Relaxed structures from a DFT study of these cases:
- a Si dangling bond (backed by three Si) with N in place of the Si near the interface of Al2O3 on Si(001)
- a Si dangling bond (backed by three Si) near the interface of Al2O3 on Si(001)

They can include metastable forms and reference structures, such as a clean host or a free molecule. Learned potentials proposed many of the starting structures, and made any amorphous part.

A periodic cell (Al54H3NO93Si103), relaxed in HSE06:
254
Lattice="10.8885 0 0 0 10.8885 0 0.0498 0.3116 31.9149" pbc="T T T"
O 1.44 4.251 0.093
O 4.03 7.11 0.14
Si 0.228 5.304 0.547
Si 5.105 5.938 0.539
Si 6.01 10.439 0.515
Si 8.377 2.593 0.561
Si 10.705 0.47 0.692
Si 2.559 3.204 0.73
Si 3.032 8.264 0.74
Si 7.747 8.787 0.681
Si 1.38 6.973 1.837
Si 6.877 1.354 1.86
Si 9.56 4.183 1.899
Si 6.804 6.992 1.859
Si 9.507 9.729 1.912
Si 1.433 1.57 1.99
Si 4.117 4.359 2
Si 4.31 9.696 2.014
Si 5.533 2.865 3.173
Si 8.21 5.618 3.185
Si 0.048 8.346 3.202
Si 2.855 0.182 3.257
Si 0.015 2.884 3.346
Si 2.724 5.682 3.334
Si 8.224 0.168 3.374
Si 5.551 8.294 3.39
Si 4.172 1.566 4.619
Si 6.872 4.246 4.571
Si 9.569 6.988 4.583
Si 1.436 9.707 4.581
Si 9.585 1.531 4.714
Si 1.398 4.273 4.665
Si 4.121 6.987 4.698
Si 6.896 9.669 4.723
Si 0.101 0.167 6.002
Si 5.513 0.191 6.006
Si 2.79 2.906 5.989
Si 8.219 2.927 6.005
Si 0.041 5.649 5.989
Si 5.515 5.596 5.978
Si 8.265 8.317 6.037
Si 2.772 8.375 6.005
Si 4.154 4.258 7.345
Si 1.447 1.543 7.38
Si 6.877 1.552 7.368
Si 9.587 4.284 7.365
Si 1.42 7.003 7.355
Si 6.873 6.958 7.369
Si 4.141 9.723 7.368
Si 9.632 9.701 7.364
Si 8.266 0.186 8.707
Si 0.067 2.923 8.727
Si 5.511 2.917 8.709
Si 2.804 5.635 8.691
Si 8.243 5.626 8.744
Si 0.087 8.36 8.732
Si 5.513 8.351 8.715
Si 2.805 0.183 8.752
Si 4.19 1.553 10.082
Si 9.599 1.551 10.104
Si 1.443 4.306 10.073
Si 6.872 4.26 10.083
Si 4.161 6.973 10.082
Si 9.608 7.017 10.083
Si 1.433 9.707 10.112
Si 6.904 9.712 10.065
Si 5.602 0.226 11.432
Si 2.806 2.915 11.394
Si 0.097 5.696 11.444
Si 2.796 8.321 11.444
Si 0.071 0.186 11.473
Si 8.199 2.895 11.46
Si 5.564 5.649 11.452
Si 8.246 8.356 11.452
Si 4.207 4.234 12.738
Si 9.555 4.338 12.71
Si 4.237 9.697 12.677
Si 1.463 1.576 12.775
Si 9.563 9.726 12.844
Si 6.922 1.531 12.939
Si 1.426 7.036 12.893
Si 6.931 6.997 12.858
Si 2.904 0.142 14.013
Si 10.877 2.97 14.009
Si 2.863 5.564 14.075
Si 5.571 8.447 14.115
Si 5.482 2.908 14.224
Si 8.308 5.617 14.223
Si 0.035 8.466 14.271
Si 8.32 0.18 14.363
Si 4.147 7.072 15.318
Si 1.429 4.186 15.355
Si 1.369 10.085 15.484
Si 4.075 1.483 15.559
Si 9.943 1.519 15.619
Si 6.948 4.189 15.561
Si 9.616 7.014 15.665
Si 6.828 9.717 15.707
N 0.693 0.811 16.05
Si 1.944 2.091 16.409
Si 5.732 5.916 16.647
Si 2.594 8.325 16.631
Si 0.523 5.862 16.716
Si 7.988 8.118 17.027
Si 5.634 0.462 17.063
Si 8.154 2.642 17.069
O 1.538 7.117 17.069
O 6.873 6.929 17.297
O 7.033 1.377 17.49
H 4.962 5.335 17.763
O 3.546 8.789 17.84
O 1.966 2.211 18.054
O 0.446 5.098 18.171
O 8.533 8.757 18.395
O 8.391 3.293 18.507
O 5.226 0.4 18.702
Al 1.537 0.824 19.234
Al 0.967 3.607 19.19
O 1.277 10.033 19.166
Al 7.016 0.873 19.397
Al 3.721 8.218 19.449
O 8.766 0.582 19.613
O 2.433 4.569 19.591
O 5.407 7.571 19.613
O 0.301 2.031 19.684
Al 1.112 6.021 19.739
O 5.332 4.684 19.816
O 7.885 5.566 19.857
Al 8.621 9.615 19.934
O 2.206 7.453 19.956
Al 7.674 3.735 20.146
Al 6.22 6.101 20.052
O 10.652 7.187 20.089
O 6.585 2.293 20.294
Al 0.789 8.77 20.312
O 6.887 10.14 20.301
O 2.854 1.008 20.432
Al 4.429 11.082 20.366
O 0.19 4.659 20.525
Al 9.81 1.562 20.642
Al 3.844 4.377 20.57
Al 9.09 6.593 20.697
O 4.262 9.388 20.659
O 10.118 9.592 20.836
Al 6.006 8.693 20.953
O 8.043 8.069 21.076
O 9.067 3.096 21.189
O 4.095 2.979 21.611
O 6.092 6.568 21.792
O 5.218 0.708 21.875
O 10.601 0.894 22.045
Al 2.756 1.862 22.003
Al 5.832 2.475 22.041
O 3.377 5.456 21.997
O 6.915 4.025 22.052
Al 10.414 4.389 22.126
O 1.36 9.183 22.075
O 9.062 5.657 22.227
O 1.489 3.09 22.351
Al 10.627 9.999 22.52
Al 4.631 6.425 22.742
O 6.185 9.111 22.717
O 7.343 1.639 22.894
Al 8.192 8.411 22.876
Al 6.642 10.901 22.885
Al 8.301 3.09 22.983
Al 2.149 4.603 22.973
O 0.699 5.568 23.026
Al 7.202 5.547 23.093
O 3.962 7.93 23.236
O 9.979 8.271 23.18
O 8.32 10.182 23.248
O 2.147 0.863 23.302
Al 2.406 8.734 23.377
Al 0.404 1.772 23.51
O 10.05 3.135 23.453
Al 10.89 6.953 23.928
O 5.278 2.708 23.955
O 5.462 5.54 23.983
O 7.633 7.124 23.951
O 10.725 10.789 24.241
O 7.937 4.327 24.31
Al 4.961 9.147 24.255
O 2.967 4.109 24.433
O 1.453 7.807 24.549
O 5.702 10.802 24.469
Al 4.735 4.173 24.699
O 3.177 9.723 24.69
Al 9.109 10.451 24.829
Al 2.139 0.411 25.062
Al 5.073 1.4 25.076
O 1.039 2.021 25.283
O 10.262 6.114 25.343
Al 8.866 5.04 25.586
Al 7.383 7.661 25.639
O 5.695 8.276 25.636
O 3.44 1.538 25.663
O 8.544 9.017 25.693
Al 2.326 3.108 25.844
O 8.522 0.571 26.179
Al 1.991 8.415 26.173
O 7.728 6.087 26.438
O 1.441 10.199 26.43
O 4.499 4.32 26.475
O 5.865 1.986 26.561
O 1.852 4.861 26.605
O 3.461 7.418 26.746
O 9.863 4.203 26.808
Al 0.274 5.724 26.91
Al 3.412 5.685 27.057
Al 7.345 1.348 27.187
O 0.789 7.499 27.161
Al 8.222 9.74 27.349
Al 5.188 8.102 27.416
O 2.766 2.851 27.708
Al 4.74 2.851 27.686
O 7.239 8.273 27.663
Al 0.417 10.847 27.743
O 9.936 9.715 27.931
Al 9.666 2.966 27.998
O 7.957 2.629 28.178
O 5.652 6.526 28.25
Al 7.618 6.578 28.162
O 7.055 10.867 28.228
O 10.619 1.511 28.328
O 4.696 9.409 28.393
O 9.43 6.89 28.54
Al 10.64 8.127 28.463
O 0.503 5.224 28.675
O 4.444 1.342 28.795
Al 1.905 4.19 28.78
O 3.329 5.257 28.829
O 1.802 10.946 28.936
Al 2.715 1.539 28.952
O 5.614 3.769 28.962
Al 5.462 10.735 29.141
O 7.966 5.216 29.285
Al 5.006 5.392 29.417
Al 7.299 3.629 29.538
Al 9.817 5.409 29.623
O 9.9 3.505 29.679
O 1.653 2.714 29.854
O 0.565 8.61 29.85
Al 10.87 2.084 30.171
Al 1.4 9.952 30.381
O 5.72 10.906 30.858
O 0.41 0.455 31.044
O 5.511 5.582 31.035
O 7.548 3.177 31.168
O 10.301 6.004 31.175
H 8.227 8.724 31.217
O 2.596 9.611 31.524
H 3.396 2.884 31.552
O 9.8 2.01 31.898

A periodic cell (Al54H3NO93Si103, charge -1, net moment 1 μB), relaxed in HSE06:
254
Lattice="10.8885 0 0 0 10.8885 0 0.0498 0.3116 31.9149" pbc="T T T"
O 1.423 4.255 0.102
O 4.021 7.127 0.137
Si 0.212 5.311 0.547
Si 5.093 5.951 0.531
Si 6.001 10.449 0.512
Si 8.37 2.603 0.554
Si 10.699 0.484 0.684
Si 2.546 3.213 0.734
Si 3.019 8.279 0.735
Si 7.739 8.799 0.686
Si 1.367 6.987 1.833
Si 6.866 1.369 1.854
Si 9.546 4.195 1.903
Si 6.791 7.004 1.859
Si 9.501 9.747 1.913
Si 1.421 1.581 1.995
Si 4.107 4.374 1.996
Si 4.297 9.711 2.012
Si 5.525 2.883 3.173
Si 8.199 5.634 3.19
Si 0.041 8.363 3.204
Si 2.846 0.197 3.263
Si 2.713 5.699 3.332
Si 8.213 0.187 3.372
Si 10.891 2.899 3.351
Si 5.539 8.311 3.39
Si 4.164 1.587 4.623
Si 6.859 4.264 4.578
Si 9.56 7.007 4.587
Si 1.426 9.725 4.59
Si 9.567 1.55 4.719
Si 1.388 4.293 4.668
Si 4.109 7.006 4.701
Si 6.885 9.688 4.724
Si 0.084 0.187 6.006
Si 5.504 0.213 6.012
Si 2.784 2.93 5.995
Si 8.207 2.949 6.016
Si 5.503 5.618 5.984
Si 0.034 5.67 5.997
Si 8.255 8.34 6.041
Si 2.764 8.392 6.016
Si 1.429 1.571 7.375
Si 6.865 1.573 7.382
Si 4.143 4.285 7.359
Si 9.578 4.31 7.375
Si 1.412 7.022 7.371
Si 6.862 6.984 7.374
Si 4.133 9.746 7.377
Si 9.622 9.719 7.377
Si 2.773 0.203 8.744
Si 8.261 0.212 8.722
Si 5.497 2.941 8.723
Si 0.066 2.956 8.737
Si 2.798 5.662 8.717
Si 5.512 8.38 8.729
Si 8.235 5.658 8.753
Si 0.077 8.377 8.75
Si 4.139 1.578 10.068
Si 9.609 1.575 10.11
Si 1.427 4.341 10.106
Si 6.871 4.288 10.089
Si 4.154 7.015 10.101
Si 9.599 7.039 10.111
Si 1.419 9.731 10.13
Si 6.905 9.737 10.087
Si 5.546 0.251 11.397
Si 2.775 2.928 11.419
Si 0.063 0.208 11.502
Si 8.218 2.927 11.455
Si 0.086 5.732 11.495
Si 5.565 5.684 11.454
Si 2.781 8.358 11.476
Si 8.27 8.401 11.492
Si 4.185 4.275 12.718
Si 4.209 9.753 12.707
Si 1.45 1.575 12.831
Si 6.873 1.565 12.848
Si 9.577 4.328 12.763
Si 6.948 7.022 12.863
Si 1.397 7.112 12.95
Si 9.581 9.77 12.92
Si 2.932 0.215 14.097
Si 10.867 2.929 14.104
Si 2.817 5.568 14.061
Si 5.56 8.462 14.101
Si 5.532 2.983 14.158
Si 8.339 5.662 14.248
Si 8.178 0.221 14.3
Si 0.104 8.606 14.417
Si 4.16 7.046 15.268
Si 1.462 4.151 15.388
Si 4.221 1.598 15.53
Si 9.534 1.66 15.582
Si 6.906 4.277 15.551
Si 9.666 7.048 15.685
Si 6.808 9.711 15.702
Si 1.632 10.138 15.773
Si 2.241 2.198 16.587
Si 5.702 5.962 16.648
Si 2.707 8.251 16.646
Si 0.567 5.852 16.727
N 1.463 0.646 16.817
Si 5.644 0.463 17.043
Si 7.999 2.737 17.05
Si 8 8.121 17.016
O 1.603 7.088 17.054
O 6.855 6.963 17.29
O 6.996 1.41 17.495
H 4.928 5.389 17.766
O 3.667 8.664 17.862
O 2.241 2.609 18.162
O 0.478 5.12 18.185
O 8.524 8.757 18.39
O 8.334 3.333 18.483
O 5.235 0.354 18.678
Al 1.514 0.734 18.825
Al 1.054 3.607 19.165
O 1.283 9.938 19.157
Al 7.013 0.857 19.391
O 0.317 1.983 19.459
Al 3.709 8.178 19.497
O 8.768 0.566 19.571
O 2.427 4.683 19.704
O 5.402 7.533 19.69
O 5.354 4.659 19.825
Al 1.106 6.005 19.779
O 7.892 5.546 19.871
Al 8.63 9.61 19.921
O 2.199 7.439 20.014
Al 7.67 3.713 20.141
Al 6.236 6.074 20.1
O 10.649 7.164 20.122
O 2.791 0.969 20.286
O 6.577 2.273 20.285
Al 0.791 8.744 20.315
O 6.91 10.138 20.321
Al 4.368 11.079 20.31
Al 9.884 1.551 20.523
O 0.158 4.609 20.497
Al 3.863 4.369 20.583
Al 9.092 6.563 20.707
O 4.261 9.388 20.656
O 10.11 9.57 20.834
Al 5.996 8.719 20.938
O 8.039 8.039 21.072
O 9.075 3.042 21.154
O 4.053 2.921 21.567
O 5.2 0.678 21.829
O 6.13 6.489 21.842
Al 2.669 1.803 21.863
O 10.64 0.897 21.968
Al 5.805 2.44 22.013
O 6.921 3.983 22.049
Al 10.424 4.338 22.103
O 3.436 5.41 22.053
O 1.355 9.169 22.082
O 9.074 5.62 22.239
O 1.461 3.074 22.314
Al 10.638 10.007 22.485
O 6.167 9.08 22.708
Al 4.667 6.402 22.78
Al 6.623 10.874 22.84
O 7.316 1.607 22.891
Al 8.299 3.043 22.949
Al 8.204 8.384 22.857
Al 2.16 4.564 22.954
O 0.712 5.537 23.003
Al 7.22 5.51 23.094
O 3.966 7.903 23.24
O 9.985 8.26 23.178
O 8.298 10.155 23.23
O 2.139 0.853 23.254
O 10.04 3.097 23.438
Al 2.406 8.698 23.361
Al 0.396 1.749 23.468
O 5.261 2.701 23.931
Al 10.892 6.923 23.895
O 7.654 7.103 23.948
O 5.482 5.534 24.043
Al 4.959 9.131 24.236
O 10.696 10.808 24.195
O 7.943 4.287 24.307
O 2.951 4.092 24.442
O 5.689 10.785 24.442
O 1.455 7.771 24.537
Al 4.725 4.156 24.692
O 3.164 9.7 24.677
Al 9.09 10.44 24.796
Al 2.137 0.398 25.013
Al 5.067 1.386 25.04
O 1.035 1.995 25.259
O 10.272 6.095 25.326
O 3.436 1.511 25.637
Al 8.868 5.028 25.564
Al 7.388 7.65 25.619
O 5.7 8.272 25.628
O 8.547 9.009 25.686
Al 2.324 3.069 25.822
Al 1.989 8.408 26.145
O 8.516 0.555 26.166
O 7.742 6.083 26.431
O 1.426 10.192 26.398
O 5.855 1.969 26.54
O 4.502 4.306 26.472
O 1.851 4.838 26.634
O 3.461 7.41 26.734
O 9.863 4.2 26.799
Al 0.271 5.722 26.896
Al 3.424 5.677 27.041
Al 7.337 1.339 27.164
O 0.787 7.498 27.151
Al 8.223 9.736 27.333
Al 5.192 8.097 27.403
O 2.773 2.826 27.68
Al 4.742 2.842 27.671
O 7.237 8.273 27.661
Al 0.413 10.849 27.709
O 9.936 9.716 27.924
Al 9.658 2.962 27.98
Al 7.619 6.577 28.149
O 7.949 2.622 28.159
O 5.652 6.518 28.237
O 7.053 10.865 28.218
O 10.616 1.511 28.309
O 4.697 9.398 28.392
O 9.424 6.898 28.544
Al 10.642 8.128 28.453
Al 1.899 4.191 28.714
O 0.492 5.229 28.669
O 4.443 1.335 28.79
O 3.331 5.246 28.813
Al 2.713 1.533 28.933
O 1.792 10.943 28.917
O 5.614 3.759 28.955
Al 5.463 10.729 29.131
O 7.963 5.213 29.273
Al 5.004 5.384 29.404
Al 7.301 3.622 29.522
Al 9.812 5.41 29.612
O 9.888 3.5 29.664
O 1.651 2.722 29.821
O 0.558 8.606 29.85
Al 10.874 2.089 30.146
Al 1.389 9.956 30.367
O 5.719 10.904 30.852
O 0.406 0.468 31.034
O 5.495 5.593 31.027
O 7.543 3.183 31.159
O 10.285 5.999 31.172
H 8.221 8.736 31.222
O 2.583 9.625 31.517
H 3.373 2.889 31.551
O 9.793 2.021 31.896

A periodic cell (Al54H3NO93Si103, charge -2), relaxed in HSE06:
254
Lattice="10.8885 0 0 0 10.8885 0 0.0498 0.3116 31.9149" pbc="T T T"
O 1.415 4.255 0.101
O 4.016 7.129 0.134
Si 0.206 5.313 0.549
Si 5.088 5.953 0.532
Si 5.995 10.452 0.515
Si 8.367 2.605 0.555
Si 10.696 0.487 0.686
Si 2.539 3.216 0.738
Si 3.015 8.281 0.736
Si 7.733 8.803 0.69
Si 1.361 6.991 1.833
Si 6.86 1.373 1.854
Si 9.539 4.199 1.904
Si 6.784 7.008 1.863
Si 9.495 9.751 1.915
Si 1.414 1.585 2
Si 4.1 4.378 1.998
Si 4.291 9.714 2.015
Si 5.519 2.888 3.176
Si 8.192 5.637 3.194
Si 0.035 8.366 3.207
Si 2.839 0.201 3.268
Si 2.706 5.704 3.334
Si 8.205 0.192 3.374
Si 10.883 2.903 3.355
Si 5.531 8.315 3.394
Si 4.157 1.593 4.627
Si 6.851 4.269 4.583
Si 9.552 7.012 4.591
Si 1.418 9.728 4.594
Si 9.556 1.557 4.723
Si 1.379 4.299 4.671
Si 4.099 7.011 4.705
Si 6.877 9.694 4.728
Si 0.072 0.191 6.005
Si 5.496 0.219 6.017
Si 2.775 2.936 5.998
Si 8.197 2.955 6.024
Si 5.493 5.624 5.988
Si 0.025 5.676 6.003
Si 8.247 8.346 6.045
Si 2.756 8.397 6.023
Si 1.415 1.576 7.374
Si 6.854 1.58 7.391
Si 4.132 4.293 7.364
Si 9.568 4.317 7.383
Si 1.402 7.029 7.379
Si 6.852 6.991 7.378
Si 9.612 9.727 7.382
Si 4.123 9.754 7.383
Si 2.756 0.21 8.746
Si 8.253 0.22 8.731
Si 5.483 2.948 8.731
Si 0.058 2.96 8.742
Si 2.787 5.668 8.726
Si 5.504 8.388 8.735
Si 8.224 5.668 8.76
Si 0.065 8.385 8.757
Si 4.116 1.587 10.07
Si 9.602 1.583 10.12
Si 1.415 4.346 10.114
Si 6.861 4.295 10.094
Si 4.144 7.027 10.108
Si 9.588 7.048 10.119
Si 1.406 9.74 10.139
Si 6.895 9.746 10.096
Si 5.528 0.266 11.394
Si 2.756 2.932 11.435
Si 0.055 0.216 11.518
Si 8.21 2.939 11.46
Si 0.071 5.734 11.501
Si 5.554 5.694 11.458
Si 2.768 8.366 11.486
Si 8.268 8.418 11.505
Si 4.171 4.287 12.722
Si 4.194 9.771 12.713
Si 6.865 1.566 12.84
Si 9.582 4.32 12.78
Si 1.419 1.6 12.86
Si 6.942 7.032 12.864
Si 9.561 9.796 12.947
Si 1.376 7.121 12.956
Si 2.922 0.241 14.107
Si 5.551 3.008 14.145
Si 2.786 5.563 14.065
Si 5.551 8.472 14.097
Si 10.776 2.874 14.159
Si 8.334 5.668 14.247
Si 8.189 0.291 14.321
Si 0.109 8.635 14.434
Si 4.153 7.041 15.253
Si 1.428 4.117 15.374
Si 4.249 1.625 15.517
Si 6.929 4.271 15.57
Si 9.672 1.459 15.717
Si 9.672 7.056 15.678
Si 6.823 9.724 15.675
Si 1.657 10.157 15.809
Si 2.295 2.219 16.613
Si 5.708 5.964 16.63
Si 2.711 8.245 16.639
Si 0.572 5.843 16.715
N 1.641 0.627 16.902
Si 5.662 0.463 17.02
Si 8.079 2.685 16.992
Si 8 8.13 17.002
O 1.609 7.079 17.053
O 6.848 6.979 17.284
O 7.013 1.396 17.492
H 4.922 5.415 17.754
O 3.669 8.635 17.867
O 2.287 2.684 18.169
O 0.487 5.129 18.189
O 8.514 8.749 18.394
O 8.369 3.293 18.452
O 5.254 0.346 18.668
Al 1.556 0.711 18.838
Al 1.068 3.612 19.152
O 1.281 9.93 19.198
Al 7.034 0.862 19.352
O 0.361 1.976 19.466
Al 3.707 8.168 19.501
O 8.787 0.558 19.571
O 2.421 4.697 19.741
O 5.401 7.518 19.707
O 5.354 4.646 19.82
Al 1.104 6.005 19.774
O 7.898 5.526 19.859
Al 8.639 9.614 19.91
O 2.197 7.436 20.038
Al 7.705 3.688 20.085
Al 6.241 6.055 20.094
O 10.646 7.159 20.129
O 2.821 0.962 20.283
O 6.595 2.266 20.274
Al 0.788 8.73 20.331
O 6.923 10.147 20.332
Al 4.398 11.074 20.288
Al 9.91 1.546 20.505
O 0.149 4.606 20.492
Al 3.868 4.366 20.583
Al 9.089 6.551 20.694
O 4.273 9.386 20.651
Al 6.008 8.719 20.924
O 10.1 9.552 20.853
O 9.085 3.031 21.145
O 8.032 8.023 21.068
O 4.064 2.92 21.57
O 5.205 0.678 21.825
O 6.143 6.459 21.845
Al 2.693 1.789 21.858
O 10.646 0.89 21.966
Al 5.822 2.437 21.994
O 6.928 3.969 22.057
Al 10.419 4.335 22.092
O 3.449 5.401 22.068
O 1.353 9.16 22.098
O 9.073 5.617 22.236
O 1.476 3.056 22.319
Al 10.639 10.004 22.488
O 6.169 9.068 22.702
Al 4.681 6.395 22.78
Al 8.21 8.372 22.845
Al 6.628 10.865 22.82
O 7.324 1.596 22.892
Al 8.304 3.033 22.936
Al 2.166 4.553 22.948
O 0.715 5.524 23.003
Al 7.229 5.496 23.086
O 3.973 7.895 23.243
O 9.987 8.251 23.19
O 8.298 10.141 23.233
O 2.151 0.84 23.252
O 10.045 3.094 23.43
Al 2.411 8.683 23.363
Al 0.409 1.753 23.451
O 5.266 2.697 23.935
Al 10.897 6.912 23.891
O 7.659 7.095 23.945
O 5.488 5.536 24.057
Al 4.968 9.123 24.229
O 10.699 10.801 24.199
O 7.953 4.279 24.308
O 2.952 4.088 24.447
O 5.688 10.777 24.433
O 1.463 7.753 24.539
Al 4.729 4.152 24.687
O 3.161 9.681 24.691
Al 9.092 10.429 24.794
Al 2.135 0.39 25.008
Al 5.069 1.378 25.033
O 1.039 1.99 25.254
O 10.278 6.091 25.328
O 3.438 1.499 25.635
Al 8.874 5.026 25.562
Al 7.393 7.643 25.608
O 5.708 8.27 25.629
O 8.55 9 25.694
Al 2.33 3.058 25.816
Al 2 8.408 26.138
O 8.517 0.544 26.168
O 7.749 6.083 26.431
O 1.426 10.19 26.401
O 5.854 1.957 26.54
O 4.508 4.3 26.472
O 1.855 4.833 26.644
O 3.469 7.406 26.735
O 9.867 4.198 26.8
Al 0.276 5.725 26.895
Al 3.433 5.672 27.039
Al 7.339 1.333 27.162
O 0.796 7.499 27.151
Al 8.224 9.732 27.335
Al 5.199 8.095 27.402
O 2.776 2.819 27.675
Al 4.745 2.837 27.668
O 7.236 8.273 27.675
Al 0.413 10.847 27.708
O 9.938 9.714 27.928
Al 9.659 2.959 27.978
Al 7.623 6.578 28.148
O 7.951 2.62 28.154
O 5.654 6.512 28.235
O 7.055 10.864 28.222
O 10.615 1.509 28.308
O 4.7 9.395 28.39
O 9.428 6.897 28.541
Al 10.647 8.127 28.452
Al 1.901 4.19 28.7
O 0.494 5.232 28.67
O 4.444 1.332 28.792
O 3.335 5.24 28.812
Al 2.713 1.532 28.933
O 1.791 10.943 28.918
O 5.617 3.755 28.954
Al 5.464 10.727 29.133
O 7.965 5.212 29.27
Al 5.007 5.38 29.404
Al 7.305 3.621 29.518
Al 9.815 5.41 29.61
O 9.888 3.5 29.66
O 1.649 2.724 29.812
O 0.559 8.606 29.851
Al 10.874 2.091 30.148
Al 1.386 9.959 30.369
O 5.715 10.904 30.853
O 0.405 0.47 31.035
O 5.493 5.595 31.027
O 7.544 3.183 31.154
O 10.282 6 31.17
H 8.211 8.742 31.224
O 2.584 9.627 31.514
H 3.364 2.89 31.553
O 9.792 2.025 31.892
